Relaxed structures from a DFT study of B on Ge's site next to interstitial F in Ge (Fd-3m)

They can include metastable forms and reference structures, such as a clean host or a free molecule. Learned potentials proposed many of the starting structures, and made any amorphous part.

A periodic cell (BFGe255, charge -2), relaxed in r2SCAN:
257
Lattice="-11.3521 11.3521 11.3521 11.3521 -11.3521 11.3521 11.3521 11.3521 -11.3521" pbc="T T T"
Ge 8.521 8.523 -8.509
Ge 7.102 7.1 -7.096
Ge 12.775 7.099 -7.094
Ge 9.957 9.974 -7.135
Ge 7.133 12.782 -7.115
Ge 8.512 5.676 -5.674
Ge 14.194 5.679 -5.673
Ge 5.677 8.515 -5.677
Ge 11.348 8.534 -5.695
Ge 8.521 11.348 -5.685
Ge 7.09 4.258 -4.253
Ge 4.257 7.097 -4.259
Ge 9.936 7.105 -4.266
Ge 7.102 9.934 -4.262
Ge 4.266 12.774 -4.267
Ge 8.51 2.838 -2.834
Ge 5.667 5.672 -2.834
Ge 11.353 5.681 -2.843
Ge 2.837 8.511 -2.832
Ge 8.512 8.512 -2.838
Ge 5.68 11.352 -2.841
Ge 2.842 14.189 -2.842
Ge 7.085 1.424 -1.413
Ge 18.477 1.419 -1.419
Ge 4.234 4.259 -1.421
Ge 9.934 4.259 -1.42
Ge 15.609 4.25 -1.412
Ge 7.09 7.092 -1.42
Ge 12.773 7.097 -1.417
Ge 4.259 9.933 -1.423
Ge 9.932 9.934 -1.421
Ge 1.42 12.77 -1.42
Ge 7.097 12.772 -1.422
Ge 4.259 15.609 -1.419
Ge 1.42 18.451 -1.413
Ge 1.254 1.596 -1.242
Ge 8.51 0.004 0
Ge 19.929 0.023 0.009
Ge 2.773 0.056 -0.011
B 0.037 2.838 0
Ge 5.655 2.838 0
Ge 11.355 2.838 0
Ge 17.033 2.838 0
Ge 2.773 5.62 0.012
Ge 8.51 5.672 0
Ge 14.194 5.681 0.001
Ge 0.01 8.502 -0.001
Ge 5.654 8.493 0.002
Ge 11.351 8.516 0
Ge 8.507 11.345 0.001
Ge 2.84 11.352 0
Ge 5.679 14.19 0
Ge 2.84 17.028 0
Ge 0.01 19.878 0.002
Ge 1.254 4.08 1.243
Ge 1.418 -1.4 1.435
Ge 7.09 -1.416 1.421
Ge 18.485 -1.399 1.408
Ge 4.234 1.417 1.422
Ge 9.934 1.417 1.421
Ge 15.609 1.426 1.413
Ge 7.085 4.252 1.414
Ge 12.775 4.261 1.423
Ge -1.42 7.1 1.423
Ge 4.218 7.058 1.407
Ge 9.932 7.092 1.417
Ge 1.42 9.929 1.414
Ge 7.082 9.92 1.417
Ge 4.258 12.771 1.419
Ge 9.928 12.769 1.421
Ge 1.42 15.61 1.421
Ge -1.414 18.457 1.417
Ge 2.837 -2.835 2.832
Ge 8.512 -2.836 2.838
Ge 14.194 -2.836 2.841
Ge 5.667 0.004 2.834
Ge 11.353 -0.005 2.843
Ge 17.047 0.01 2.828
Ge -0.027 0.077 2.762
Ge -2.775 2.829 2.815
Ge 2.773 2.849 2.783
Ge 8.51 2.838 2.835
Ge 14.194 2.838 2.843
Ge 0.003 5.609 2.771
Ge 5.662 5.669 2.831
Ge 11.355 5.683 2.845
Ge -2.836 8.514 2.844
Ge 2.832 8.501 2.834
Ge 8.511 8.508 2.836
Ge -0.002 11.348 2.835
Ge 5.674 11.349 2.84
Ge -2.845 14.189 2.845
Ge 2.842 14.191 2.842
Ge 0 17.033 2.838
Ge 15.623 -1.409 4.248
Ge 1.418 1.404 4.238
Ge 4.218 4.244 4.22
Ge 1.403 7.051 4.213
Ge 7.086 7.086 4.248
Ge 7.102 -4.258 4.263
Ge 12.775 -4.257 4.262
Ge 4.257 -1.421 4.259
Ge 9.936 -1.429 4.267
Ge 7.09 1.418 4.254
Ge 12.773 1.42 4.259
Ge -1.42 4.261 4.262
Ge 9.932 4.255 4.254
Ge 15.611 4.269 4.259
Ge 12.769 7.11 4.272
Ge -1.423 9.934 4.261
Ge 4.251 9.924 4.252
Ge 9.929 9.929 4.257
Ge -4.27 12.773 4.271
Ge 1.416 12.768 4.253
Ge 7.095 12.767 4.262
Ge -1.42 15.611 4.257
Ge 4.266 15.606 4.267
Ge 8.521 -5.672 5.686
Ge 14.189 -5.682 5.68
Ge 11.348 -2.858 5.696
Ge 5.677 -2.839 5.678
Ge 2.837 0.006 5.673
Ge 8.512 0 5.674
Ge 14.194 -0.003 5.674
Ge 0.01 2.836 5.664
Ge 5.654 2.84 5.655
Ge 11.351 2.838 5.678
Ge 17.042 2.837 5.659
Ge -2.836 5.682 5.676
Ge 2.832 5.672 5.664
Ge 8.511 5.674 5.67
Ge 14.188 5.678 5.682
Ge -5.675 8.519 5.681
Ge 0.001 8.491 5.653
Ge 5.677 8.509 5.671
Ge 11.353 8.537 5.7
Ge 8.517 11.346 5.677
Ge -2.841 11.354 5.682
Ge 2.836 11.351 5.671
Ge -5.698 14.188 5.697
Ge -0.001 14.191 5.675
Ge 5.69 14.191 5.694
Ge 7.133 -7.106 7.116
Ge 12.77 -7.08 7.114
Ge 4.271 -4.267 7.105
Ge 9.957 -4.298 7.136
Ge 1.423 -1.42 7.091
Ge 7.102 -1.424 7.096
Ge 12.775 -1.423 7.095
Ge -1.414 1.422 7.086
Ge 4.259 1.415 7.095
Ge 9.932 1.417 7.096
Ge -4.257 4.261 7.091
Ge 1.42 4.252 7.091
Ge 7.082 4.255 7.082
Ge 12.768 4.26 7.099
Ge -7.101 7.105 7.1
Ge -1.423 7.099 7.096
Ge 4.251 7.09 7.086
Ge 9.929 7.094 7.091
Ge -4.266 9.942 7.105
Ge 1.417 9.918 7.08
Ge 7.086 9.93 7.093
Ge -7.134 12.784 7.133
Ge -1.42 12.773 7.098
Ge 4.259 12.759 7.094
Ge 9.933 12.767 7.091
Ge 1.42 15.608 7.094
Ge 8.577 -8.505 8.538
Ge 5.695 -5.686 8.525
Ge 2.842 -2.841 8.512
Ge 8.521 -2.847 8.51
Ge 0 0.001 8.51
Ge 5.68 -0.004 8.514
Ge 11.352 -0.004 8.515
Ge -2.837 2.838 8.509
Ge 2.84 2.838 8.514
Ge 8.507 2.839 8.508
Ge -5.678 5.679 8.513
Ge -0.002 5.673 8.51
Ge 5.674 5.678 8.511
Ge 11.35 5.68 8.517
Ge -8.52 8.527 8.519
Ge -2.841 8.52 8.517
Ge 2.836 8.508 8.513
Ge 8.517 8.514 8.508
Ge 0.002 11.345 8.508
Ge -5.69 11.359 8.522
Ge 5.684 11.357 8.519
Ge 2.842 14.19 8.51
Ge 14.125 -8.525 8.57
Ge 11.325 -5.753 8.591
Ge 7.133 -4.277 9.944
Ge 12.77 -4.276 9.918
Ge 4.266 -1.429 9.936
Ge 9.938 -1.429 9.936
Ge 1.42 1.417 9.932
Ge 7.097 1.416 9.934
Ge -1.424 4.259 9.932
Ge 4.259 4.257 9.933
Ge 9.928 4.259 9.931
Ge -4.27 7.108 9.936
Ge 1.416 7.091 9.931
Ge 7.095 7.099 9.93
Ge -1.42 9.936 9.935
Ge 4.259 9.932 9.921
Ge 9.933 9.928 9.929
Ge -7.134 9.97 9.946
Ge 1.423 12.767 9.93
Ge 10.069 -7.3 10.139
Ge 8.577 -5.699 11.344
F 8.548 -8.514 11.353
Ge 5.69 -2.856 11.352
Ge 2.842 -0.004 11.351
Ge 8.516 -0.006 11.352
Ge -0.003 2.838 11.352
Ge 5.679 2.838 11.352
Ge 11.35 2.838 11.352
Ge -2.845 5.683 11.352
Ge 2.842 5.68 11.354
Ge 8.516 5.682 11.353
Ge -5.698 8.535 11.351
Ge -0.001 8.512 11.353
Ge 5.69 8.532 11.353
Ge 2.842 11.348 11.352
Ge 10.069 -9.728 12.566
Ge 7.125 -7.095 12.772
Ge 4.259 -4.256 12.784
Ge 1.416 -1.415 12.774
Ge 7.095 -1.423 12.775
Ge 4.258 1.419 12.771
Ge 9.928 1.417 12.774
Ge -4.255 4.256 12.774
Ge 1.42 4.259 12.772
Ge 7.097 4.26 12.771
Ge -7.093 7.095 12.776
Ge -1.42 7.094 12.773
Ge 4.266 7.105 12.768
Ge 1.42 9.931 12.77
Ge 5.684 -5.681 14.186
Ge 2.836 -2.832 14.192
Ge -0.002 0.003 14.195
Ge 5.674 -0.002 14.194
Ge -2.837 2.838 14.196
Ge 2.84 2.838 14.191
Ge -5.672 5.676 14.194
Ge 0 5.675 14.195
Ge 5.68 5.68 14.191
Ge 7.086 -4.254 15.612
Ge 4.251 -1.414 15.619
Ge 1.42 1.424 15.614
Ge -1.414 4.254 15.619
Ge 4.259 4.261 15.61
Ge 2.832 0.004 17.041
Ge 0.01 2.84 17.041
Ge 1.403 -1.375 18.492
Ge 0.003 0.067 19.934
